Relaxed structures: Na3NbSe4

Films of Na3NbSe4 with (001) faces were cut to different thicknesses. Each has the bulk's composition, and bare surfaces. Indices refer to the conventional cell of the ordered crystal (I-43m). The in-plane lattice was held at the bulk's, and all atoms relaxed.

Na3NbSe4 (I-43m), relaxed in HSE06:
{"group": "I-43m", "cell": {"a": 7.481}, "sites": [["Na", "6b", 0, 0, 0.5], ["Nb", "2a", 0, 0, 0], ["Se", "8c", 0.1856, 0.1856, 0.8144]]}

The (001) surface of Na3NbSe4 (I-43m), 7.4 Å film, relaxed in HSE06:
16
Lattice="7.4804 0 0 0 7.4804 0 0 0 19.4647" pbc="T T F"
Se 2.337 2.337 5.896
Se 5.143 5.143 5.896
Na 3.74 0 7.118
Na 0 3.74 7.118
Nb 3.74 3.74 7.203
Se 5.188 2.292 8.549
Se 2.292 5.188 8.549
Na 0 0 8.802
Na 3.74 3.74 10.663
Se 1.448 1.448 10.916
Se 6.033 6.033 10.916
Nb 0 0 12.262
Na 3.74 0 12.347
Na 0 3.74 12.347
Se 6.077 1.403 13.568
Se 1.403 6.077 13.568

The (001) surface of Na3NbSe4 (I-43m), 7.4 Å film, relaxed in PBEsol:
16
Lattice="7.3598 0 0 0 7.3598 0 0 0 19.4647" pbc="T T F"
Se 2.259 2.259 6.391
Se 5.101 5.101 6.391
Nb 3.68 3.68 7.683
Na 3.68 0 7.765
Na 0 3.68 7.765
Na 0 0 8.275
Se 5.116 2.244 9.044
Se 2.244 5.116 9.044
Se 1.436 1.436 10.42
Se 5.924 5.924 10.42
Na 3.68 3.68 11.189
Na 3.68 0 11.7
Na 0 3.68 11.7
Nb 0 0 11.782
Se 5.939 1.421 13.073
Se 1.421 5.939 13.073

The (001) surface of Na3NbSe4 (I-43m), 7.4 Å film, relaxed in r2SCAN:
16
Lattice="7.4583 0 0 0 7.4583 0 0 0 19.4647" pbc="T T F"
Se 2.296 2.296 6.266
Se 5.163 5.163 6.266
Nb 3.729 3.729 7.538
Na 3.729 0 7.596
Na 0 3.729 7.596
Na 0 0 8.425
Se 5.176 2.282 8.896
Se 2.282 5.176 8.896
Se 1.447 1.447 10.569
Se 6.012 6.012 10.569
Na 3.729 3.729 11.04
Nb 0 0 11.926
Na 3.729 0 11.869
Na 0 3.729 11.869
Se 6.025 1.433 13.199
Se 1.433 6.025 13.199

The (001) surface of Na3NbSe4 (I-43m), 11.0 Å film, relaxed in HSE06:
24
Lattice="7.4804 0 0 0 7.4804 0 0 0 23.1446" pbc="T T F"
Se 2.32 2.32 6.379
Se 5.16 5.16 6.379
Na 3.74 0 7.732
Na 0 3.74 7.732
Nb 3.74 3.74 7.676
Na 0 0 8.055
Se 5.162 2.318 9.05
Se 2.318 5.162 9.05
Se 1.408 1.408 10.222
Se 6.073 6.073 10.222
Nb 0 0 11.572
Na 3.74 0 11.572
Na 0 3.74 11.572
Na 3.74 3.74 11.572
Se 6.073 1.408 12.923
Se 1.408 6.073 12.923
Se 2.318 2.318 14.095
Se 5.162 5.162 14.095
Na 0 0 15.09
Na 3.74 0 15.412
Na 0 3.74 15.412
Nb 3.74 3.74 15.469
Se 5.16 2.32 16.765
Se 2.32 5.16 16.765

The (001) surface of Na3NbSe4 (I-43m), 11.0 Å film, relaxed in PBEsol:
24
Lattice="7.3598 0 0 0 7.3598 0 0 0 23.1446" pbc="T T F"
Se 2.264 2.264 6.485
Se 5.096 5.096 6.485
Nb 3.68 3.68 7.798
Na 3.68 0 7.867
Na 0 3.68 7.867
Na 0 0 8.043
Se 5.101 2.259 9.176
Se 2.259 5.101 9.176
Se 1.407 1.407 10.207
Se 5.953 5.953 10.207
Nb 0 0 11.572
Na 3.68 0 11.572
Na 0 3.68 11.572
Na 3.68 3.68 11.572
Se 5.953 1.407 12.937
Se 1.407 5.953 12.937
Se 2.259 2.259 13.969
Se 5.101 5.101 13.969
Na 0 0 15.102
Na 3.68 0 15.278
Na 0 3.68 15.278
Nb 3.68 3.68 15.346
Se 5.096 2.264 16.659
Se 2.264 5.096 16.659

The (001) surface of Na3NbSe4 (I-43m), 11.0 Å film, relaxed in r2SCAN:
24
Lattice="7.4583 0 0 0 7.4583 0 0 0 23.1446" pbc="T T F"
Se 2.298 2.298 6.403
Se 5.16 5.16 6.403
Nb 3.729 3.729 7.696
Na 3.729 0 7.775
Na 0 3.729 7.775
Na 0 0 8.037
Se 5.157 2.302 9.074
Se 2.302 5.157 9.074
Se 1.414 1.414 10.216
Se 6.045 6.045 10.216
Nb 0 0 11.572
Na 3.729 0 11.572
Na 0 3.729 11.572
Na 3.729 3.729 11.572
Se 6.045 1.414 12.928
Se 1.414 6.045 12.928
Se 2.302 2.302 14.071
Se 5.157 5.157 14.071
Na 0 0 15.108
Na 3.729 0 15.37
Na 0 3.729 15.37
Nb 3.729 3.729 15.449
Se 5.16 2.298 16.742
Se 2.298 5.16 16.742

The (001) surface of Na3NbSe4 (I-43m), 14.7 Å film, relaxed in HSE06:
32
Lattice="7.4804 0 0 0 7.4804 0 0 0 26.8246" pbc="T T F"
Se 2.32 2.32 6.332
Se 5.16 5.16 6.332
Nb 3.74 3.74 7.624
Na 3.74 0 7.682
Na 0 3.74 7.682
Na 0 0 8.072
Se 5.165 2.316 8.996
Se 2.316 5.165 8.996
Se 1.398 1.398 10.227
Se 6.082 6.082 10.227
Na 3.74 3.74 11.403
Na 3.74 0 11.55
Na 0 3.74 11.55
Nb 0 0 11.606
Se 6.087 1.393 12.974
Se 1.393 6.087 12.974
Se 2.347 2.347 13.851
Se 5.133 5.133 13.851
Nb 3.74 3.74 15.219
Na 3.74 0 15.275
Na 0 3.74 15.275
Na 0 0 15.422
Se 5.138 2.342 16.598
Se 2.342 5.138 16.598
Se 1.425 1.425 17.829
Se 6.056 6.056 17.829
Na 3.74 3.74 18.752
Na 3.74 0 19.143
Na 0 3.74 19.143
Nb 0 0 19.2
Se 6.06 1.42 20.493
Se 1.42 6.06 20.493

The (001) surface of Na3NbSe4 (I-43m), 14.7 Å film, relaxed in PBEsol:
32
Lattice="7.3598 0 0 0 7.3598 0 0 0 26.8246" pbc="T T F"
Se 2.263 2.263 6.476
Se 5.097 5.097 6.476
Nb 3.68 3.68 7.785
Na 3.68 0 7.856
Na 0 3.68 7.856
Na 0 0 8.074
Se 5.104 2.256 9.159
Se 2.256 5.104 9.159
Se 1.398 1.398 10.233
Se 5.962 5.962 10.233
Na 3.68 3.68 11.483
Nb 0 0 11.621
Na 3.68 0 11.582
Na 0 3.68 11.582
Se 5.963 1.397 12.999
Se 1.397 5.963 12.999
Se 2.283 2.283 13.825
Se 5.077 5.077 13.825
Na 3.68 0 15.243
Na 0 3.68 15.243
Nb 3.68 3.68 15.204
Na 0 0 15.341
Se 5.078 2.282 16.591
Se 2.282 5.078 16.591
Se 1.424 1.424 17.665
Se 5.936 5.936 17.665
Na 3.68 3.68 18.751
Nb 0 0 19.04
Na 3.68 0 18.968
Na 0 3.68 18.968
Se 5.943 1.417 20.349
Se 1.417 5.943 20.349

The (001) surface of Na3NbSe4 (I-43m), 14.7 Å film, relaxed in r2SCAN:
32
Lattice="7.4583 0 0 0 7.4583 0 0 0 26.8246" pbc="T T F"
Se 2.297 2.297 6.368
Se 5.161 5.161 6.368
Na 3.729 0 7.74
Na 0 3.729 7.74
Nb 3.729 3.729 7.657
Na 0 0 8.047
Se 5.158 2.3 9.035
Se 2.3 5.158 9.035
Se 1.403 1.403 10.216
Se 6.055 6.055 10.216
Na 3.729 3.729 11.427
Nb 0 0 11.6
Na 3.729 0 11.557
Na 0 3.729 11.557
Se 6.058 1.4 12.974
Se 1.4 6.058 12.974
Se 2.329 2.329 13.85
Se 5.129 5.129 13.85
Nb 3.729 3.729 15.224
Na 3.729 0 15.267
Na 0 3.729 15.267
Na 0 0 15.398
Se 5.133 2.326 16.609
Se 2.326 5.133 16.609
Se 1.429 1.429 17.79
Se 6.029 6.029 17.79
Na 3.729 3.729 18.778
Na 3.729 0 19.085
Na 0 3.729 19.085
Nb 0 0 19.167
Se 6.026 1.432 20.456
Se 1.432 6.026 20.456

The (001) surface of Na3NbSe4 (I-43m), 18.4 Å film, relaxed in HSE06:
40
Lattice="7.4804 0 0 0 7.4804 0 0 0 30.5045" pbc="T T F"
Se 2.32 2.32 6.316
Se 5.16 5.16 6.316
Nb 3.74 3.74 7.61
Na 3.74 0 7.667
Na 0 3.74 7.667
Na 0 0 8.035
Se 5.164 2.316 8.982
Se 2.316 5.164 8.982
Se 1.399 1.399 10.193
Se 6.081 6.081 10.193
Na 3.74 3.74 11.417
Na 3.74 0 11.518
Na 0 3.74 11.518
Nb 0 0 11.566
Se 6.083 1.398 12.928
Se 1.398 6.083 12.928
Se 2.357 2.357 13.855
Se 5.123 5.123 13.855
Na 0 0 15.252
Na 3.74 0 15.252
Na 0 3.74 15.252
Nb 3.74 3.74 15.252
Se 5.123 2.357 16.65
Se 2.357 5.123 16.65
Se 1.398 1.398 17.576
Se 6.083 6.083 17.576
Nb 0 0 18.939
Na 3.74 0 18.987
Na 0 3.74 18.987
Na 3.74 3.74 19.088
Se 6.081 1.399 20.312
Se 1.399 6.081 20.312
Se 2.316 2.316 21.522
Se 5.164 5.164 21.522
Na 0 0 22.469
Na 3.74 0 22.838
Na 0 3.74 22.838
Nb 3.74 3.74 22.894
Se 5.16 2.32 24.188
Se 2.32 5.16 24.188

The (001) surface of Na3NbSe4 (I-43m), 18.4 Å film, relaxed in PBEsol:
40
Lattice="7.3598 0 0 0 7.3598 0 0 0 30.5045" pbc="T T F"
Se 2.263 2.263 6.479
Se 5.097 5.097 6.479
Nb 3.68 3.68 7.789
Na 3.68 0 7.859
Na 0 3.68 7.859
Na 0 0 8.068
Se 5.103 2.256 9.164
Se 2.256 5.103 9.164
Se 1.4 1.4 10.229
Se 5.96 5.96 10.229
Na 3.68 3.68 11.506
Nb 0 0 11.612
Na 3.68 0 11.58
Na 0 3.68 11.58
Se 5.959 1.401 12.984
Se 1.401 5.959 12.984
Se 2.292 2.292 13.851
Se 5.068 5.068 13.851
Na 0 0 15.252
Na 3.68 0 15.252
Na 0 3.68 15.252
Nb 3.68 3.68 15.252
Se 5.068 2.292 16.653
Se 2.292 5.068 16.653
Se 1.401 1.401 17.52
Se 5.959 5.959 17.52
Nb 0 0 18.893
Na 3.68 0 18.925
Na 0 3.68 18.925
Na 3.68 3.68 18.998
Se 5.96 1.4 20.275
Se 1.4 5.96 20.275
Se 2.256 2.256 21.341
Se 5.103 5.103 21.341
Na 0 0 22.436
Na 3.68 0 22.646
Na 0 3.68 22.646
Nb 3.68 3.68 22.716
Se 5.097 2.263 24.025
Se 2.263 5.097 24.025

The (001) surface of Na3NbSe4 (I-43m), 18.4 Å film, relaxed in r2SCAN:
40
Lattice="7.4583 0 0 0 7.4583 0 0 0 30.5045" pbc="T T F"
Se 2.297 2.297 6.348
Se 5.161 5.161 6.348
Nb 3.729 3.729 7.638
Na 3.729 0 7.718
Na 0 3.729 7.718
Na 0 0 8.016
Se 5.158 2.3 9.016
Se 2.3 5.158 9.016
Se 1.405 1.405 10.188
Se 6.054 6.054 10.188
Na 3.729 3.729 11.431
Na 3.729 0 11.531
Na 0 3.729 11.531
Nb 0 0 11.567
Se 6.054 1.404 12.937
Se 1.404 6.054 12.937
Se 2.339 2.339 13.85
Se 5.119 5.119 13.85
Na 0 0 15.252
Na 3.729 0 15.252
Na 0 3.729 15.252
Nb 3.729 3.729 15.252
Se 5.119 2.339 16.655
Se 2.339 5.119 16.655
Se 1.404 1.404 17.568
Se 6.054 6.054 17.568
Nb 0 0 18.938
Na 3.729 0 18.974
Na 0 3.729 18.974
Na 3.729 3.729 19.073
Se 6.054 1.405 20.317
Se 1.405 6.054 20.317
Se 2.3 2.3 21.489
Se 5.158 5.158 21.489
Na 0 0 22.488
Na 3.729 0 22.786
Na 0 3.729 22.786
Nb 3.729 3.729 22.866
Se 5.161 2.297 24.156
Se 2.297 5.161 24.156
